Relaxed structures: F-43m BP(100) on I23 Bi12GeO20(100)

10 cells of BP(100) on 1 of Bi12GeO20(100), with [012] along [001]; the film is strained by −0.1% and −0.1% in the plane and +0.1% along its normal. The learned potential PET-MAD placed the film on the substrate, for up to three pairs of terminations. DFT then relaxed up to 6 Å on each side of the interface, with the rest of the substrate held and the rest of the film rigid, and the same atoms of each slab alone.

The interface (100 B, 48 Bi, 4 Ge, 80 O and 100 P atoms), relaxed in r2SCAN+rVV10:
332
Lattice="10.1127 0 0 0 10.1127 0 0 0 57.6" pbc="T T F"
O 3.459 5.045 7.06
O 6.66 5.067 7.062
Bi 5 3.392 7.516
Bi 5.116 6.715 7.516
Bi 6.849 0.262 7.561
Bi 3.261 9.844 7.564
O 7.903 2.098 7.885
O 2.202 8.006 7.88
O 0.222 3.726 8.017
O 9.889 6.387 8.017
O 5.136 1.267 8.207
O 4.972 8.838 8.213
Bi 1.959 4.95 8.562
Bi 8.158 5.164 8.569
Bi 9.818 1.906 8.828
O 3.146 3.088 8.764
O 6.968 7.024 8.768
Bi 0.289 8.207 8.829
O 2.481 0.173 9.43
O 7.629 9.938 9.43
O 5.867 3.922 9.528
O 4.243 6.187 9.526
Bi 3.268 1.909 10.562
O 8.792 2.553 10.603
Ge 5.055 5.056 10.625
O 1.318 7.559 10.601
Bi 6.843 8.205 10.563
O 1.328 2.568 10.849
Bi 6.854 1.759 10.866
O 8.782 7.541 10.852
Bi 3.256 8.353 10.865
O 3.977 4.139 11.655
O 6.13 5.974 11.659
O 7.649 0.158 12.089
O 2.467 9.956 12.087
Bi 0.152 1.771 12.527
Bi 8.288 4.904 12.472
Bi 1.825 5.208 12.472
Bi 9.961 8.342 12.527
O 7.036 3.077 12.681
O 3.077 7.036 12.681
O 4.934 1.349 13.202
O 5.179 8.764 13.202
O 9.99 3.708 13.258
O 0.123 6.405 13.258
O 1.98 1.98 13.779
O 8.133 8.133 13.779
Bi 5.208 3.286 13.933
Bi 4.904 6.827 13.933
Bi 3.231 0.152 13.988
Bi 6.881 9.961 13.988
O 2.557 4.934 14.409
O 7.556 5.179 14.409
O 9.09 1.023 14.735
O 1.023 9.09 14.735
O 6.405 2.5 15.636
Bi 1.771 3.231 15.606
Bi 8.342 6.881 15.606
O 3.708 7.613 15.636
Ge 0 0 15.758
O 3.708 2.5 15.881
Bi 8.342 3.231 15.91
Bi 1.771 6.881 15.91
O 6.405 7.613 15.881
O 1.023 1.023 16.781
O 9.09 9.09 16.781
O 7.556 4.934 17.107
O 2.557 5.179 17.107
Bi 6.881 0.152 17.529
Bi 3.231 9.961 17.529
Bi 4.904 3.286 17.583
Bi 5.208 6.827 17.583
O 8.133 1.98 17.738
O 1.98 8.133 17.738
O 5.179 1.349 18.315
O 0.123 3.708 18.258
O 9.99 6.405 18.258
O 4.934 8.764 18.315
O 3.077 3.077 18.835
O 7.036 7.036 18.835
Bi 9.961 1.771 18.989
Bi 1.825 4.904 19.044
Bi 8.288 5.208 19.044
Bi 0.152 8.342 18.989
O 2.5 0.123 19.466
O 7.613 9.99 19.466
O 6.079 4.033 19.791
O 4.033 6.079 19.791
Bi 3.286 1.825 20.662
O 8.764 2.557 20.692
O 1.349 7.556 20.692
Bi 6.827 8.288 20.662
Ge 5.056 5.056 20.815
O 1.349 2.557 20.937
O 8.764 7.556 20.937
Bi 6.827 1.825 20.967
Bi 3.286 8.288 20.967
O 4.008 4.02 21.794
O 6.105 6.089 21.798
O 7.66 0.258 22.283
O 2.448 9.85 22.285
O 6.902 3.261 22.625
Bi 8.278 4.916 22.597
Bi 1.828 5.202 22.602
O 3.215 6.851 22.62
Bi 9.904 8.358 22.639
Bi 0.212 1.771 22.655
O 4.902 1.333 23.179
O 5.21 8.775 23.201
O 9.926 3.66 23.459
O 0.195 6.476 23.454
O 2.042 2.028 23.85
O 8.089 8.101 23.859
Bi 5.2 3.271 23.971
Bi 4.898 6.835 23.984
Bi 3.314 0.128 24.15
Bi 6.793 9.992 24.152
O 2.567 4.891 24.53
O 7.542 5.238 24.524
O 9.317 1.113 25.144
O 0.811 9.106 25.116
O 6.491 2.135 25.166
O 3.596 7.964 25.169
Bi 1.608 3.324 25.601
Bi 8.503 6.8 25.592
Bi 8.214 2.855 26.112
Bi 1.828 7.306 26.062
Ge 0.002 0.035 26.285
O 3.583 2.769 26.316
O 6.534 7.342 26.31
P 0.041 5.059 27.317
O 0.981 1.088 27.376
O 9.169 9.042 27.356
P 4.49 3.227 27.578
P 5.64 6.869 27.581
P 7.432 1.038 27.824
P 2.698 9.062 27.802
B 8.652 9.723 28.549
B 1.493 0.384 28.553
B 3.669 4.297 28.936
B 6.483 5.786 28.924
B 4.472 1.963 28.975
B 0.29 4.179 28.996
B 9.861 5.93 28.995
B 5.676 8.14 28.972
B 7.556 2.398 29.087
B 2.583 7.723 29.086
P 3 1.045 29.795
P 7.147 9.058 29.795
P 0.016 10.108 29.835
P 2.01 4.096 29.913
P 8.135 6.009 29.906
P 9.09 3.121 29.957
P 5.075 5.049 30.025
P 1.057 6.987 29.957
P 6.012 2.132 30.098
P 4.135 7.976 30.092
B 6.591 0.471 31.035
B 9.639 1.517 31.023
B 2.503 2.537 31.039
B 7.648 7.566 31.037
B 0.508 8.588 31.025
B 3.556 9.635 31.034
B 5.566 3.593 31.243
B 8.54 4.545 31.153
B 1.607 5.564 31.155
B 4.58 6.511 31.236
P 8.115 1.002 32.179
P 1.013 2.018 32.201
P 4.015 3.042 32.246
P 0.017 5.053 32.222
P 6.132 7.063 32.24
P 9.132 8.09 32.202
P 2.033 9.105 32.179
P 5.074 10.108 32.191
P 7.09 4.051 32.319
P 3.059 6.055 32.318
B 1.53 0.501 33.343
B 8.616 9.606 33.344
B 4.564 1.513 33.352
B 7.605 2.505 33.372
B 0.517 3.536 33.355
B 3.544 4.536 33.407
B 6.601 5.571 33.405
B 9.628 6.571 33.354
B 2.541 7.601 33.371
B 5.582 8.59 33.351
P 3.05 1.009 34.498
P 6.083 2.02 34.498
P 9.117 3.032 34.498
P 2.038 4.043 34.498
P 5.072 5.054 34.498
P 8.106 6.066 34.498
P 1.027 7.077 34.498
P 4.061 8.088 34.498
P 7.095 9.099 34.498
P 0.016 10.11 34.498
B 6.589 0.503 35.631
B 9.623 1.515 35.631
B 2.544 2.526 35.631
B 5.578 3.537 35.631
B 8.611 4.549 35.631
B 1.533 5.56 35.631
B 4.566 6.571 35.631
B 7.6 7.582 35.631
B 0.521 8.594 35.631
B 3.555 9.605 35.631
P 8.106 1.009 36.763
P 1.027 2.02 36.763
P 4.061 3.032 36.763
P 7.095 4.043 36.763
P 0.016 5.054 36.763
P 3.05 6.066 36.763
P 6.083 7.077 36.763
P 9.117 8.088 36.763
P 2.038 9.099 36.763
P 5.072 10.11 36.763
B 1.533 0.503 37.896
B 4.566 1.515 37.896
B 7.6 2.526 37.896
B 0.521 3.537 37.896
B 3.555 4.549 37.896
B 6.589 5.56 37.896
B 9.623 6.571 37.896
B 2.544 7.582 37.896
B 5.578 8.594 37.896
B 8.611 9.605 37.896
P 3.05 1.009 39.029
P 6.083 2.02 39.029
P 9.117 3.032 39.029
P 2.038 4.043 39.029
P 5.072 5.054 39.029
P 8.106 6.066 39.029
P 1.027 7.077 39.029
P 4.061 8.088 39.029
P 7.095 9.099 39.029
P 0.016 10.11 39.029
B 6.589 0.503 40.161
B 9.623 1.515 40.161
B 2.544 2.526 40.161
B 5.578 3.537 40.161
B 8.611 4.549 40.161
B 1.533 5.56 40.161
B 4.566 6.571 40.161
B 7.6 7.582 40.161
B 0.521 8.594 40.161
B 3.555 9.605 40.161
P 8.106 1.009 41.294
P 1.027 2.02 41.294
P 4.061 3.032 41.294
P 7.095 4.043 41.294
P 0.016 5.054 41.294
P 3.05 6.066 41.294
P 6.083 7.077 41.294
P 9.117 8.088 41.294
P 2.038 9.099 41.294
P 5.072 10.11 41.294
B 1.533 0.503 42.427
B 4.566 1.515 42.427
B 7.6 2.526 42.427
B 0.521 3.537 42.427
B 3.555 4.549 42.427
B 6.589 5.56 42.427
B 9.623 6.571 42.427
B 2.544 7.582 42.427
B 5.578 8.594 42.427
B 8.611 9.605 42.427
P 3.05 1.009 43.559
P 6.083 2.02 43.559
P 9.117 3.032 43.559
P 2.038 4.043 43.559
P 5.072 5.054 43.559
P 8.106 6.066 43.559
P 1.027 7.077 43.559
P 4.061 8.088 43.559
P 7.095 9.099 43.559
P 0.016 10.11 43.559
B 6.589 0.503 44.692
B 9.623 1.515 44.692
B 2.544 2.526 44.692
B 5.578 3.537 44.692
B 8.611 4.549 44.692
B 1.533 5.56 44.692
B 4.566 6.571 44.692
B 7.6 7.582 44.692
B 0.521 8.594 44.692
B 3.555 9.605 44.692
P 8.107 1.009 45.804
P 1.028 2.02 45.843
P 4.061 3.032 45.804
P 7.096 4.042 45.843
P 0.017 5.054 45.804
P 3.05 6.065 45.843
P 6.084 7.077 45.804
P 9.118 8.087 45.843
P 2.039 9.099 45.804
P 5.073 10.11 45.843
B 1.548 0.462 46.956
B 4.554 1.556 46.955
B 7.615 2.484 46.956
B 0.509 3.578 46.955
B 3.57 4.507 46.956
B 6.577 5.601 46.955
B 9.638 6.529 46.956
B 2.532 7.623 46.955
B 5.593 8.552 46.956
B 8.599 9.646 46.955
P 3.051 1.008 48.109
P 6.086 2.019 48.111
P 9.119 3.031 48.109
P 2.041 4.042 48.111
P 5.074 5.053 48.109
P 8.108 6.064 48.111
P 1.029 7.076 48.109
P 4.063 8.087 48.111
P 7.096 9.098 48.109
P 0.018 10.109 48.111
B 6.143 0.351 49.087
B 10.071 1.663 49.089
B 2.098 2.374 49.087
B 6.026 3.685 49.089
B 8.166 4.396 49.087
B 1.981 5.708 49.089
B 4.121 6.419 49.087
B 8.049 7.73 49.089
B 0.076 8.441 49.087
B 4.004 9.753 49.089
P 5.069 0.008 50.559
P 1.024 2.031 50.559
P 7.092 4.053 50.559
P 3.047 6.076 50.559
P 9.114 8.098 50.559

The strained slab of F-43m BP(100) alone (100 B and 100 P atoms), relaxed in r2SCAN+rVV10:
200
Lattice="10.1127 0 0 0 10.1127 0 0 0 38.4" pbc="T T F"
P 7.544 0.829 7.744
P 3.499 2.852 7.744
P 9.567 4.874 7.744
P 5.522 6.897 7.744
P 1.477 8.919 7.744
B 1.638 0.066 9.093
B 4.385 1.938 9.092
B 7.705 2.089 9.093
B 0.339 3.961 9.092
B 3.66 4.112 9.093
B 6.407 5.984 9.092
B 9.728 6.135 9.093
B 2.362 8.006 9.092
B 5.683 8.157 9.093
B 8.429 10.028 9.092
P 10.08 0.058 10.106
P 3.044 0.943 10.107
P 6.035 2.081 10.106
P 9.111 2.965 10.107
P 1.99 4.103 10.106
P 5.066 4.988 10.107
P 8.057 6.126 10.106
P 1.021 7.01 10.106
P 4.012 8.148 10.106
P 7.088 9.033 10.107
B 6.541 0.493 11.222
B 2.496 2.516 11.222
B 8.563 4.539 11.222
B 4.518 6.561 11.222
B 0.474 8.583 11.222
B 9.659 1.532 11.307
B 5.613 3.555 11.307
B 1.568 5.578 11.307
B 7.635 7.6 11.307
B 3.591 9.623 11.307
P 5.076 0.005 12.428
P 8.09 1.01 12.376
P 1.031 2.027 12.428
P 4.045 3.032 12.377
P 7.098 4.05 12.427
P 0 5.054 12.376
P 3.053 6.072 12.428
P 6.067 7.078 12.376
P 9.121 8.095 12.427
P 2.023 9.1 12.376
B 1.53 0.498 13.535
B 4.558 1.528 13.536
B 7.597 2.521 13.535
B 0.513 3.55 13.535
B 3.553 4.543 13.536
B 6.58 5.573 13.535
B 9.62 6.566 13.535
B 2.535 7.595 13.535
B 5.575 8.589 13.535
B 8.603 9.618 13.535
P 0.009 0.001 14.668
P 3.043 1.012 14.668
P 6.077 2.024 14.668
P 9.111 3.035 14.668
P 2.032 4.046 14.668
P 5.066 5.058 14.668
P 8.099 6.069 14.668
P 1.02 7.08 14.668
P 4.054 8.091 14.668
P 7.088 9.103 14.668
B 6.582 0.507 15.801
B 9.616 1.518 15.801
B 2.537 2.529 15.801
B 5.571 3.541 15.801
B 8.605 4.552 15.801
B 1.526 5.563 15.801
B 4.56 6.574 15.801
B 7.594 7.586 15.801
B 0.515 8.597 15.801
B 3.549 9.608 15.801
P 5.066 0.001 16.934
P 8.099 1.012 16.934
P 1.02 2.024 16.934
P 4.054 3.035 16.934
P 7.088 4.046 16.934
P 0.009 5.058 16.934
P 3.043 6.069 16.934
P 6.077 7.08 16.934
P 9.111 8.091 16.934
P 2.032 9.103 16.934
B 1.526 0.507 18.066
B 4.56 1.518 18.066
B 7.594 2.529 18.066
B 0.515 3.541 18.066
B 3.549 4.552 18.066
B 6.582 5.563 18.066
B 9.616 6.574 18.066
B 2.537 7.586 18.066
B 5.571 8.597 18.066
B 8.605 9.608 18.066
P 0.009 0.001 19.199
P 3.043 1.012 19.199
P 6.077 2.024 19.199
P 9.111 3.035 19.199
P 2.032 4.046 19.199
P 5.066 5.058 19.199
P 8.099 6.069 19.199
P 1.02 7.08 19.199
P 4.054 8.091 19.199
P 7.088 9.103 19.199
B 6.582 0.507 20.332
B 9.616 1.518 20.332
B 2.537 2.529 20.332
B 5.571 3.541 20.332
B 8.605 4.552 20.332
B 1.526 5.563 20.332
B 4.56 6.574 20.332
B 7.594 7.586 20.332
B 0.515 8.597 20.332
B 3.549 9.608 20.332
P 5.066 0.001 21.464
P 8.099 1.012 21.464
P 1.02 2.024 21.464
P 4.054 3.035 21.464
P 7.088 4.046 21.464
P 0.009 5.058 21.464
P 3.043 6.069 21.464
P 6.077 7.08 21.464
P 9.111 8.091 21.464
P 2.032 9.103 21.464
B 1.526 0.507 22.597
B 4.56 1.518 22.597
B 7.594 2.529 22.597
B 0.515 3.541 22.597
B 3.549 4.552 22.597
B 6.582 5.563 22.597
B 9.616 6.574 22.597
B 2.537 7.586 22.597
B 5.571 8.597 22.597
B 8.605 9.608 22.597
P 0.009 0.001 23.73
P 3.043 1.012 23.73
P 6.077 2.024 23.73
P 9.111 3.035 23.73
P 2.032 4.046 23.73
P 5.066 5.058 23.73
P 8.099 6.069 23.73
P 1.02 7.08 23.73
P 4.054 8.091 23.73
P 7.088 9.103 23.73
B 6.582 0.507 24.862
B 9.616 1.518 24.862
B 2.537 2.529 24.862
B 5.571 3.541 24.862
B 8.605 4.552 24.862
B 1.526 5.563 24.862
B 4.56 6.574 24.862
B 7.594 7.586 24.862
B 0.515 8.597 24.862
B 3.549 9.608 24.862
P 5.066 0.001 26.013
P 8.1 1.012 25.975
P 1.021 2.023 26.013
P 4.055 3.035 25.975
P 7.089 4.046 26.013
P 0.01 5.058 25.975
P 3.044 6.068 26.013
P 6.077 7.08 25.975
P 9.112 8.091 26.013
P 2.032 9.103 25.975
B 1.541 0.465 27.126
B 4.548 1.559 27.125
B 7.609 2.487 27.126
B 0.503 3.581 27.125
B 3.564 4.51 27.126
B 6.57 5.604 27.125
B 9.631 6.532 27.126
B 2.525 7.627 27.125
B 5.586 8.555 27.126
B 8.593 9.649 27.125
P 0.011 0 28.281
P 3.045 1.012 28.28
P 6.079 2.023 28.281
P 9.112 3.034 28.28
P 2.034 4.045 28.281
P 5.067 5.057 28.28
P 8.102 6.068 28.281
P 1.022 7.079 28.28
P 4.056 8.09 28.281
P 7.09 9.102 28.28
B 6.137 0.355 29.257
B 10.065 1.666 29.26
B 2.092 2.377 29.257
B 6.019 3.688 29.26
B 8.159 4.4 29.257
B 1.974 5.711 29.26
B 4.114 6.422 29.257
B 8.042 7.734 29.26
B 0.069 8.445 29.257
B 3.997 9.756 29.26
P 5.063 0.011 30.73
P 1.018 2.034 30.73
P 7.085 4.057 30.73
P 3.04 6.079 30.73
P 9.108 8.102 30.73
